Relaxed surfaces of Mg8Cd7AgTe16 (P1)

Miller indices refer to the conventional cell with roughly a = 15.9 Å, b = 9.2 Å, c = 7.5 Å, alpha = 90.0°, beta = 90.0°, gamma = 90.0°. A slab's termination, or an adsorbate's site, needn't be the most stable one. Unless it was free, the lattice is the bulk crystal's, which may come from another functional.

A (100) slab (1 Ag, 7 Cd, 8 Mg and 16 Te atoms), relaxed in r2SCAN with the first 16 atoms held:
32
Lattice="7.5356 0 0 0.0009 9.1724 0 0 0 27.6437" pbc="T T F"
Te 4.667 2.284 11.139
Te 4.67 6.869 11.15
Mg 7.473 2.284 11.17
Mg 7.476 6.869 11.17
Te 0.855 4.576 12.471
Cd 3.701 4.576 12.524
Te 0.857 9.163 12.473
Cd 3.703 9.163 12.524
Te 4.621 4.594 15.185
Cd 7.446 4.596 15.156
Cd 7.449 9.148 15.156
Te 4.624 9.154 15.186
Te 0.928 2.286 16.478
Mg 3.732 2.288 16.486
Te 0.923 6.872 16.479
Ag 3.684 6.875 16.481
Te 4.386 4.581 7.026
Te 4.45 9.162 7.045
Mg 6.992 9.164 7.846
Cd 6.945 4.579 7.887
Mg 3.745 2.277 8.449
Te 0.866 2.267 8.518
Te 0.868 6.889 8.518
Mg 3.749 6.88 8.459
Te 4.735 2.287 19.096
Te 4.78 6.873 19.059
Mg 0.07 2.287 19.173
Mg 0.085 6.873 19.19
Cd 3.301 4.617 19.72
Cd 3.301 9.13 19.72
Te 0.75 4.576 20.607
Te 0.75 9.171 20.607

A (100) slab (1 Ag, 7 Cd, 8 Mg and 16 Te atoms), relaxed in r2SCAN with the first 16 atoms held:
32
Lattice="7.5356 0 0 0.0009 9.1724 0 0 0 27.653" pbc="T T F"
Te 4.739 2.289 11.14
Te 4.751 6.882 11.101
Mg 0.008 2.283 11.161
Mg 0.006 6.887 11.162
Te 0.932 0 12.488
Te 0.939 4.584 12.452
Cd 3.786 4.612 12.468
Cd 3.782 9.145 12.478
Cd 0.015 4.589 15.133
Mg 0.021 9.17 15.129
Te 4.704 4.59 15.162
Te 4.75 9.171 15.159
Mg 3.777 2.285 16.441
Te 0.977 2.266 16.464
Te 0.981 6.907 16.466
Mg 3.783 6.89 16.455
Te 4.376 0.027 7.024
Te 4.38 4.558 7.032
Cd 6.933 4.637 7.913
Cd 6.93 9.118 7.902
Te 0.854 2.289 8.498
Mg 3.706 2.29 8.521
Te 0.926 6.88 8.512
Ag 3.808 6.881 8.459
Te 4.725 2.293 19.079
Te 4.727 6.882 19.092
Mg 0.069 2.292 19.153
Mg 0.07 6.882 19.154
Cd 3.257 0.003 19.742
Cd 3.259 4.586 19.735
Te 0.699 0.001 20.597
Te 0.7 4.586 20.588

A (010) slab (2 Ag, 14 Cd, 16 Mg and 32 Te atoms), relaxed in r2SCAN with the first 32 atoms held:
64
Lattice="7.5356 0 0 -0.088 15.8846 0 0 0 30.4822" pbc="T T F"
Mg 0.008 3.967 11.781
Te 4.739 3.988 11.787
Te 0.928 6.605 11.786
Mg 3.732 6.597 11.788
Mg -0.062 11.913 11.788
Te 4.667 11.944 11.788
Te 0.889 14.548 11.76
Mg 3.689 14.571 11.779
Te 0.939 2.674 14.082
Cd 3.786 2.658 14.11
Te 4.621 7.897 14.095
Cd 7.446 7.926 14.097
Te 0.855 10.61 14.079
Cd 3.701 10.558 14.079
Te 4.616 15.849 14.085
Cd -0.073 15.877 14.084
Mg 0.006 3.962 16.386
Te 4.751 4.023 16.381
Te 0.923 6.601 16.372
Ag 3.684 6.599 16.375
Mg -0.06 11.91 16.374
Te 4.67 11.93 16.374
Te 0.893 14.542 16.402
Mg 3.695 14.554 16.384
Cd 3.782 2.644 18.642
Cd 7.449 7.922 18.65
Te 0.933 2.635 18.669
Te 4.624 7.892 18.655
Te 0.857 10.605 18.667
Cd 3.703 10.554 18.667
Te 4.662 15.848 18.666
Mg -0.067 15.878 18.666
Te 4.584 11.813 6.982
Te 4.906 3.951 7.056
Te 0.969 6.914 7.09
Te 0.83 14.7 7.054
Ag 3.434 6.073 7.713
Mg 7.137 12.377 7.736
Mg 7.464 4.506 7.827
Mg 3.394 14.134 7.75
Cd 3.92 2.723 9.362
Cd 3.74 10.635 9.387
Mg -0.006 15.875 9.414
Te 1.033 2.65 9.528
Te 4.575 7.897 9.477
Cd 7.43 7.93 9.457
Te 0.851 10.638 9.492
Te 4.689 15.854 9.496
Te 0.892 14.55 20.931
Mg 0.031 3.932 21.014
Te 4.738 3.983 20.964
Te 0.941 6.592 20.952
Mg 3.77 6.63 21.019
Mg -0.027 11.887 21.022
Te 4.679 11.934 20.96
Mg 3.72 14.583 21.012
Cd 7.182 0.435 22.673
Cd 3.413 2.19 22.676
Cd 7.137 8.375 22.665
Cd 3.361 10.131 22.672
Te 0.834 2.803 23.419
Te 4.559 7.77 23.423
Te 0.781 10.745 23.415
Te 4.516 15.706 23.419

A (100) slab (1 Ag, 7 Cd, 8 Mg and 16 Te atoms), relaxed in RPBE with the first 16 atoms held:
32
Lattice="7.6845 0 0 0.0002 9.373 0 0 0 27.9463" pbc="T T F"
Te 0.769 0.001 5.787
Te 0.77 4.679 5.786
Cd 3.388 4.715 6.632
Cd 3.388 9.34 6.633
Mg 0.09 2.34 7.247
Mg 0.089 7.027 7.228
Te 4.832 2.341 7.341
Te 4.864 7.027 7.362
Te 0.953 2.338 9.998
Mg 3.814 2.34 10.005
Te 0.936 7.025 9.997
Ag 3.763 7.027 10.008
Te 4.711 4.688 11.342
Te 4.713 9.364 11.341
Cd 7.602 4.698 11.367
Cd 7.604 9.353 11.366
Cd 3.818 -0.001 14.082
Te 0.89 4.681 14.111
Cd 3.819 4.677 14.084
Te 0.889 9.368 14.111
Mg 7.637 2.339 15.412
Mg 7.635 7.023 15.411
Te 4.776 2.337 15.525
Te 4.773 7.026 15.511
Te 0.894 2.315 18.122
Te 0.895 7.049 18.12
Mg 3.847 7.035 18.249
Mg 3.844 2.329 18.261
Cd 7.117 4.682 18.815
Mg 7.141 9.368 18.786
Te 4.51 4.684 19.693
Te 4.58 9.365 19.671

A (100) slab with Cl added as an adsorbate (1 Ag, 7 Cd, 1 Cl, 8 Mg and 16 Te atoms), relaxed in RPBE with the first 16 atoms held:
33
Lattice="7.6845 0 0 0.0002 9.373 0 0 0 27.9463" pbc="T T F"
Te 4.505 4.683 5.777
Te 4.581 9.365 5.8
Cd 7.122 4.681 6.621
Mg 7.155 9.367 6.638
Mg 3.861 2.327 7.219
Mg 3.863 7.034 7.231
Te 0.906 2.314 7.299
Te 0.907 7.048 7.301
Te 4.778 2.337 9.96
Mg 7.638 2.335 9.995
Te 4.776 7.024 9.973
Mg 7.637 7.025 9.996
Te 0.873 4.68 11.324
Te 0.876 9.368 11.329
Cd 3.786 4.676 11.377
Cd 3.789 9.37 11.378
Cd 7.534 4.712 14.047
Te 4.679 4.724 14.108
Te 4.681 9.32 14.109
Cd 7.535 9.333 14.051
Mg 3.837 2.336 15.231
Te 0.984 2.336 15.447
Ag 3.662 7.022 15.416
Te 0.81 7.021 15.542
Te 4.944 2.334 17.975
Mg 7.28 7.021 17.999
Mg 0.099 2.336 18.059
Te 4.495 7.022 18.223
Cd 3.544 0.136 19.124
Cd 3.547 4.534 19.124
Cl 0.661 7.02 20.048
Te 1.125 0.899 20.336
Te 1.13 3.768 20.336
